Relaxed point defects in Hg2LiInTe4 (I-42m)

Each is one defect in a periodic cell, named by the atoms that it adds and removes. Nearby atoms may have rearranged, and its site needn't be the most stable one. Unless it was free, the lattice is the bulk crystal's, which may come from another functional.

In in place of one Te atom (Hg12In7Li6Te23, charge -2, atomic moments summing to 0.6 μB), relaxed in r2SCAN+rVV10:
48
Lattice="3.2408 -9.7224 -6.3956 3.2408 9.7224 -6.3956 9.7224 -3.2408 6.3956" pbc="T T T"
Hg 6.358 -3.184 -9.625
Hg 8.995 0.438 -9.465
Hg 6.956 2.637 -9.5
Te 11.135 -1.464 -8.087
Te 5.03 4.646 -8.059
Te 8.129 -4.789 -8.01
Te 4.876 -1.606 -7.856
In 8.768 2.3 -7.273
In 6.795 0.278 -6.64
Li 9.795 -3.217 -6.462
In 12.921 -0.074 -6.471
In 6.505 -6.425 -6.437
Li 3.325 3.305 -6.399
In 6.436 6.426 -6.446
Te 8.002 -8.211 -4.904
Te 4.749 -4.897 -4.904
Te 11.298 -4.858 -4.885
Te 8.062 -1.777 -4.935
Te 14.598 -1.671 -4.918
Te 4.736 1.515 -4.92
Te 4.793 8.077 -4.918
Te 11.298 1.537 -4.81
Te 8.057 4.798 -4.797
Hg 9.65 -6.599 -3.34
Hg 6.37 -3.276 -3.283
Hg 13.056 -3.33 -3.234
Hg 9.602 -0.217 -3.242
Hg 3.157 0.005 -3.183
Hg 6.276 3.102 -3.249
Hg 13.018 3.053 -3.122
Hg 9.57 6.534 -3.112
Te 11.333 -8.071 -1.573
Te 8.137 -4.853 -1.605
Te 11.478 -1.552 -1.59
Te 8.039 1.538 -1.605
Te 11.337 4.835 -1.608
Te 4.866 -1.611 -1.547
Te 1.53 1.599 -1.504
In 9.806 -3.197 -0.086
Li 12.946 -6.469 -0.031
Li 6.46 0.001 -0.006
In 9.679 3.197 -0.049
Li 12.898 6.405 -0.03
Li 7.205 -5.794 0.707
Te 11.305 -4.934 1.544
Te 8.037 -1.668 1.503
Te 11.328 1.548 1.508
Hg 9.656 -0.051 3.171

In in place of one Hg atom (Hg11In7Li6Te24, charge +1), relaxed in r2SCAN+rVV10:
48
Lattice="3.2408 -9.7224 -6.3956 3.2408 9.7224 -6.3956 9.7224 -3.2408 6.3956" pbc="T T T"
Li 6.5 0.003 -12.765
Hg 6.47 -3.281 -9.599
In 6.478 3.233 -9.598
Te 8.116 1.629 -7.982
Te 4.843 4.845 -7.988
Te 8.124 -4.825 -7.907
Te 4.83 -1.684 -7.929
Te 11.32 -1.653 -7.92
In 6.488 -6.528 -6.416
Li 3.251 -3.268 -6.374
Li 9.727 -3.239 -6.386
In 6.428 0 -6.379
Li 3.266 3.241 -6.407
Te 8.157 -8.129 -4.854
Te 11.327 -4.822 -4.872
Te 8.121 -1.648 -4.879
Te 11.278 1.639 -4.865
Te 4.821 8.094 -4.864
Te 4.85 -4.856 -4.807
Te 14.6 -1.643 -4.819
Te 4.815 1.667 -4.839
Te 8.137 4.804 -4.84
Hg 6.533 -9.782 -3.269
Hg 9.74 -6.457 -3.204
Hg 3.212 0.006 -3.206
Hg 9.686 -0.007 -3.19
Hg 6.468 3.245 -3.168
Hg 12.91 -3.287 -3.126
Hg 6.525 -3.183 -3.133
Te 11.397 -8.055 -1.551
Te 8.078 -4.897 -1.535
Te 4.888 -1.556 -1.535
Te 11.373 -1.561 -1.534
Te 1.564 1.582 -1.542
Te 8.063 1.587 -1.531
Te 11.391 4.903 -1.521
In 9.723 -9.677 -0.026
Li 6.471 -6.477 -0.015
In 3.288 -3.244 0.009
In 9.728 -3.231 -0.003
Li 6.494 -0.001 0.013
In 9.734 3.231 -0.007
Te 11.389 -4.898 1.516
Te 8.064 -1.598 1.538
Te 11.382 1.567 1.52
Hg 9.66 -6.421 3.123
Hg 6.487 -3.245 3.195
Hg 9.715 -0.003 3.176

Hg in place of one Li atom (Hg25In12Li11Te48, charge +1), relaxed in r2SCAN+rVV10:
96
Lattice="-9.7224 -9.7224 -6.3956 9.7224 -9.7224 -6.3956 6.4816 -6.4816 12.7913" pbc="T T T"
Hg 0.064 -16.142 -9.543
Te 1.65 -17.782 -7.903
Te -1.66 -14.61 -7.923
Te 4.83 -14.611 -7.943
Li 3.234 -22.67 -6.411
Li -3.246 -16.196 -6.389
Li 3.251 -16.185 -6.382
In 0 -12.959 -6.386
In 6.464 -12.972 -6.365
Li -3.229 -9.722 -6.395
Li 3.224 -9.722 -6.396
Te 4.828 -17.789 -4.859
Te 1.648 -14.617 -4.851
Te 8.132 -14.628 -4.862
Te -1.655 -11.304 -4.857
Te 4.801 -11.313 -4.857
Te -4.809 -8.132 -4.856
Te 1.643 -8.143 -4.856
Te 8.079 -8.09 -4.754
Hg 3.224 -19.427 -3.208
Hg -0.008 -16.199 -3.194
Hg 6.463 -16.207 -3.187
Hg -3.237 -12.956 -3.206
Hg 3.214 -12.974 -3.175
Hg -0.006 -9.727 -3.194
Hg -3.22 -6.477 -3.182
Hg 3.234 -6.503 -3.212
Hg 9.645 -13.02 -3.136
Hg 6.403 -9.789 -3.136
Hg -6.433 -9.647 -3.142
Te 4.887 -21.017 -1.538
Te 1.582 -17.852 -1.541
Te 8.063 -17.855 -1.545
Te -1.589 -14.539 -1.547
Te 4.895 -14.543 -1.54
Te -4.884 -11.375 -1.539
Te 1.579 -11.368 -1.532
Te 8.059 -11.37 -1.507
Te -1.582 -8.069 -1.535
Te 4.879 -8.058 -1.523
Te 1.586 -4.907 -1.54
Li 6.48 -19.433 -0.005
In 3.243 -16.205 -0.009
In 9.711 -16.205 -0.006
Li -0.001 -12.963 -0.004
Li 6.469 -12.97 0.018
In -3.237 -9.717 0
In 3.232 -9.724 0.011
In 9.713 -9.714 0.036
Li 0.002 -6.488 0.002
In 3.251 -3.255 -0.027
Te 8.071 -21.013 1.534
Te 4.892 -17.858 1.534
Te 11.37 -17.867 1.523
Te 8.06 -14.56 1.541
Te -4.893 -14.543 1.509
Te 1.592 -14.543 1.529
Te -1.573 -11.369 1.533
Te 4.887 -11.379 1.543
Te 11.378 -11.382 1.545
Te 1.578 -8.07 1.543
Te 4.888 -4.89 1.547
Te 8.051 -8.059 1.553
Te 1.63 -1.634 1.639
Hg 0.066 -16.276 3.138
Hg 12.887 -16.121 3.128
Hg -3.304 -12.898 3.142
Hg 3.257 -19.451 3.188
Hg 9.72 -19.42 3.215
Hg 6.468 -16.209 3.197
Hg 3.245 -12.969 3.201
Hg 9.692 -12.95 3.185
Hg -0.003 -9.717 3.203
Hg 6.468 -9.729 3.196
Hg 3.232 -6.489 3.191
Te -1.601 -14.569 4.754
Te 1.648 -11.316 4.849
Te 4.818 -8.136 4.848
Te 1.669 -17.797 4.861
Te 8.122 -17.786 4.858
Te 4.825 -14.622 4.854
Te 11.285 -14.611 4.859
Te 8.125 -11.307 4.857
Te 1.657 -4.835 4.86
Hg 16.192 -16.207 6.384
In 0.016 -12.95 6.423
In 6.482 -12.973 6.384
In 12.947 -12.952 6.366
Li 3.239 -9.725 6.383
Li 9.737 -9.738 6.382
In 6.483 -6.483 6.362
Te 4.819 -11.318 7.919
Te 11.31 -11.316 7.947
Te 8.142 -8.141 7.904
Hg 6.545 -9.781 9.53
Te 4.828 -8.117 11.14

In in place of one Li atom (Hg24In13Li11Te48, charge +2), relaxed in r2SCAN+rVV10:
96
Lattice="-9.7224 -9.7224 -6.3956 9.7224 -9.7224 -6.3956 6.4816 -6.4816 12.7913" pbc="T T T"
Hg 0.115 -16.096 -9.499
Te 4.851 -14.585 -7.952
Te 1.648 -17.783 -7.874
Te -1.672 -14.624 -7.915
Li 3.275 -16.168 -6.389
In -0.002 -12.975 -6.386
Li -3.225 -9.721 -6.396
Li 3.203 -9.725 -6.397
In 6.466 -12.965 -6.343
Te 4.826 -17.789 -4.864
Te 8.11 -14.655 -4.861
Te 1.653 -14.628 -4.865
Te -1.655 -11.307 -4.875
Te 4.77 -11.326 -4.86
Te -4.795 -8.12 -4.858
Te 1.621 -8.147 -4.867
Te 8.088 -8.103 -4.745
Hg 3.2 -19.388 -3.215
Hg 0.007 -16.198 -3.202
Hg 6.435 -16.226 -3.168
Hg 3.186 -12.997 -3.165
Hg -3.223 -12.945 -3.217
Hg -0.01 -9.741 -3.201
Hg -3.197 -6.479 -3.162
Hg 3.225 -6.537 -3.227
Hg 9.574 -13.07 -3.091
Hg 6.349 -9.851 -3.101
Hg -6.385 -9.589 -3.097
Te -1.584 -14.537 -1.56
Te 4.869 -20.988 -1.539
Te 1.569 -17.846 -1.531
Te 8.062 -17.848 -1.535
Te 4.887 -14.539 -1.537
Te -4.892 -11.385 -1.542
Te 1.574 -11.371 -1.532
Te 8.057 -11.364 -1.477
Te -1.584 -8.093 -1.532
Te 4.883 -8.056 -1.518
Te 1.582 -4.934 -1.538
Li 6.472 -19.417 -0.003
In 3.228 -16.19 -0.016
In 9.718 -16.202 -0.002
Li -0.011 -12.964 -0.01
Li 6.462 -12.982 0.027
Li 12.937 -12.936 -0.022
In -3.25 -9.729 0.005
In 3.233 -9.732 0.008
Li -0.012 -6.506 0
Li 6.461 -6.469 0.027
In 3.234 -3.25 -0.049
In 9.715 -9.713 0.07
Te 8.073 -20.989 1.538
Te 11.374 -17.872 1.515
Te 4.886 -17.837 1.523
Te 8.057 -14.569 1.539
Te 1.587 -14.527 1.528
Te -1.575 -11.37 1.532
Te 4.883 -11.387 1.539
Te 1.568 -8.08 1.531
Te 11.376 -11.384 1.562
Te 8.048 -8.057 1.564
Te 4.855 -4.869 1.553
Te 1.61 -1.621 1.658
Hg 0.113 -16.328 3.089
Hg 12.83 -16.064 3.087
Hg -3.371 -12.845 3.098
Hg 3.289 -19.45 3.17
Hg 9.72 -19.389 3.229
Hg 6.461 -16.201 3.197
Hg 3.262 -12.976 3.206
Hg 9.655 -12.936 3.175
Hg -0.02 -9.698 3.206
Hg 6.467 -9.743 3.192
Hg 3.213 -6.509 3.185
Te -1.626 -14.586 4.74
Te 1.615 -11.34 4.838
Te 4.806 -8.149 4.84
Te 1.685 -17.807 4.862
Te 8.104 -17.784 4.861
Te 4.824 -14.623 4.866
Te 11.252 -14.605 4.859
Te 8.122 -11.3 4.865
Te 1.657 -4.834 4.857
In 12.946 -12.959 6.337
In 6.477 -6.486 6.329
In 16.192 -16.208 6.389
In -0.003 -12.955 6.447
In 6.471 -12.96 6.385
Li 9.755 -9.76 6.385
Li 3.219 -9.74 6.362
Te 4.801 -11.312 7.914
Te 8.133 -8.143 7.872
Te 4.824 -4.827 7.874
Te 11.331 -11.343 7.956
Hg 6.588 -9.83 9.486
Te 4.84 -8.1 11.129

Li in place of one Hg atom (Hg23In12Li13Te48, charge -1), relaxed in r2SCAN+rVV10:
96
Lattice="-9.7224 -9.7224 -6.3956 9.7224 -9.7224 -6.3956 6.4816 -6.4816 12.7913" pbc="T T T"
Te -1.505 -17.775 -11.21
Li 0.004 -16.201 -9.589
Te 1.568 -17.719 -7.975
Te -1.569 -14.685 -7.979
Te 4.805 -14.607 -7.951
In 0.044 -19.428 -6.426
Li 3.23 -16.251 -6.426
Li -3.217 -16.156 -6.422
In -0.038 -12.981 -6.433
In 6.466 -12.97 -6.41
In -6.484 -12.944 -6.392
Li 3.244 -9.733 -6.394
Li 9.68 -9.702 -6.378
Te -1.645 -17.789 -4.877
Te 4.831 -17.799 -4.854
Te -4.827 -14.611 -4.856
Te 1.657 -14.612 -4.885
Te 8.137 -14.611 -4.863
Te -8.128 -11.286 -4.853
Te -1.652 -11.306 -4.862
Te -4.835 -8.14 -4.866
Te 1.662 -8.131 -4.851
Te 4.847 -11.303 -4.845
Hg 6.57 -9.678 -3.273
Hg 3.254 -19.467 -3.187
Hg 0.013 -16.201 -3.228
Hg 6.486 -16.206 -3.205
Hg 3.238 -12.975 -3.227
Hg -3.248 -12.948 -3.195
Hg 9.714 -12.937 -3.204
Hg -0.003 -9.725 -3.202
Hg -3.27 -6.487 -3.2
Hg 3.273 -6.477 -3.201
Hg -6.538 -9.636 -3.142
Te 1.59 -17.854 -1.552
Te -1.578 -14.549 -1.555
Te -4.907 -11.355 -1.555
Te 4.93 -8.075 -1.557
Te 4.897 -21.037 -1.523
Te 8.074 -17.858 -1.546
Te 4.893 -14.553 -1.546
Te 1.604 -11.37 -1.548
Te 8.068 -11.364 -1.532
Te -1.59 -8.068 -1.541
Te 1.6 -4.893 -1.543
Li 6.529 -19.469 0.026
Li 0.013 -19.445 -0.001
In -3.227 -16.201 -0.006
In 3.256 -16.221 0.003
In 9.727 -16.206 -0.004
Li -6.473 -12.963 -0.006
Li 0.015 -12.963 -0.01
Li 6.486 -12.962 -0.012
In -3.24 -9.731 -0.004
In 3.265 -9.711 -0.021
Li 0.004 -6.478 -0.006
Te 1.604 -21.029 1.529
Te -1.577 -17.856 1.542
Te 4.887 -17.887 1.546
Te 11.367 -17.866 1.541
Te -4.884 -14.551 1.54
Te 1.595 -14.558 1.535
Te 8.065 -14.555 1.536
Te -1.58 -11.385 1.537
Te 4.903 -11.374 1.536
Te 11.379 -11.382 1.54
Te 1.597 -8.072 1.529
Te 8.001 -21.116 1.583
Hg 9.642 -19.484 3.128
Hg 0 -16.194 3.218
Hg 6.483 -16.232 3.191
Hg 12.954 -16.209 3.19
Hg -3.236 -12.964 3.219
Hg 3.24 -12.956 3.192
Hg 9.728 -12.97 3.195
Hg 0.007 -9.724 3.192
Hg 6.505 -9.708 3.178
Hg 3.243 -6.476 3.193
Hg 3.283 -19.523 3.265
Te 1.665 -17.801 4.843
Te 4.837 -14.615 4.846
Te 4.839 -8.133 4.849
Te 1.648 -4.825 4.846
Te 8.14 -17.799 4.857
Te -1.644 -14.614 4.872
Te 11.31 -14.621 4.857
Te 1.657 -11.309 4.855
Te 8.139 -11.309 4.852
Li 3.238 -16.198 6.389
In 6.487 -12.964 6.393
In 12.991 -13.009 6.426
In -0.019 -12.922 6.427
Li 3.247 -9.717 6.393
Te 4.828 -11.318 7.937
Hg 6.482 -9.723 9.594
Te 4.891 -8.074 11.245

One Li vacancy (Hg24In12Li11Te48, charge -1), relaxed in r2SCAN+rVV10:
95
Lattice="-9.7224 -9.7224 -6.3956 9.7224 -9.7224 -6.3956 6.4816 -6.4816 12.7913" pbc="T T T"
Te -1.459 -17.977 -11.421
Hg -0.086 -16.288 -9.668
Te 1.648 -17.787 -7.962
Te -1.654 -14.636 -7.966
Te 4.836 -14.593 -7.933
In 0.005 -19.444 -6.418
Li 3.241 -16.21 -6.416
In -0.006 -12.982 -6.42
In 6.515 -12.926 -6.431
Li 3.245 -9.724 -6.393
Te 1.65 -21.09 -4.85
Te 1.651 -14.624 -4.863
Te -1.659 -11.326 -4.867
Te 4.821 -17.792 -4.847
Te 8.138 -14.599 -4.849
Te 4.85 -11.301 -4.848
Te -4.857 -8.145 -4.847
Te 1.649 -8.131 -4.849
Hg 9.802 -12.879 -3.273
Hg -6.578 -9.8 -3.263
Hg 6.572 -9.633 -3.273
Hg 3.252 -19.46 -3.177
Hg 0 -16.207 -3.194
Hg 6.487 -16.194 -3.203
Hg -3.253 -12.969 -3.187
Hg 3.25 -12.956 -3.223
Hg -0.013 -9.728 -3.2
Hg -3.279 -6.494 -3.208
Hg 3.231 -6.461 -3.183
Te -4.926 -11.373 -1.556
Te 8.076 -11.368 -1.569
Te 4.913 -8.074 -1.566
Te 4.901 -21.049 -1.541
Te 1.588 -17.857 -1.533
Te 8.078 -17.847 -1.531
Te -1.596 -14.561 -1.533
Te 4.875 -14.556 -1.535
Te 1.591 -11.38 -1.544
Te -1.61 -8.083 -1.538
Te 1.575 -4.875 -1.544
In 3.28 -22.719 0.036
Li -0.001 -19.437 0.025
Li 6.481 -19.448 0.003
In 3.223 -16.197 0.02
In 9.739 -16.188 0.006
Li -0.004 -12.962 0.004
Li 6.494 -12.955 -0.023
Li 12.969 -12.974 0.019
In -3.265 -9.743 0.003
In 3.26 -9.722 -0.018
Li -0.007 -6.48 -0.003
Li 6.477 -6.477 -0.002
In 3.202 -3.207 0.032
Te 1.469 -1.467 1.376
Te 1.604 -21.045 1.541
Te 8.056 -21.048 1.547
Te 4.889 -17.853 1.549
Te 8.071 -14.537 1.545
Te 4.899 -11.384 1.539
Te 1.596 -8.077 1.535
Te 8.071 -8.072 1.539
Te 4.878 -4.887 1.54
Te 11.391 -17.836 1.559
Te 1.557 -14.556 1.567
Te -1.605 -11.393 1.556
Hg 9.717 -19.46 3.171
Hg 3.215 -19.428 3.217
Hg 6.478 -16.192 3.202
Hg 3.225 -12.957 3.197
Hg 9.735 -12.964 3.22
Hg -0.004 -9.728 3.197
Hg 6.482 -9.722 3.202
Hg 3.235 -6.475 3.211
Hg 13.04 -16.285 3.285
Hg -0.1 -16.125 3.277
Hg -3.165 -13.046 3.271
Te 8.134 -17.797 4.848
Te 1.646 -4.803 4.841
Te 1.627 -17.781 4.854
Te 4.827 -14.597 4.868
Te 11.325 -14.617 4.86
Te 1.63 -11.324 4.867
Te 8.133 -11.303 4.867
Te 4.824 -8.14 4.861
Te -1.785 -14.735 5.026
Li 3.224 -16.198 6.397
In -0.047 -13.002 6.371
In 6.471 -12.939 6.422
Li 3.227 -9.727 6.407
In 6.474 -6.489 6.424
Te 4.819 -11.291 7.973
Te 8.127 -8.138 7.969
Te 4.826 -4.836 7.969
Hg 6.387 -9.634 9.677
Te 5.012 -7.942 11.426
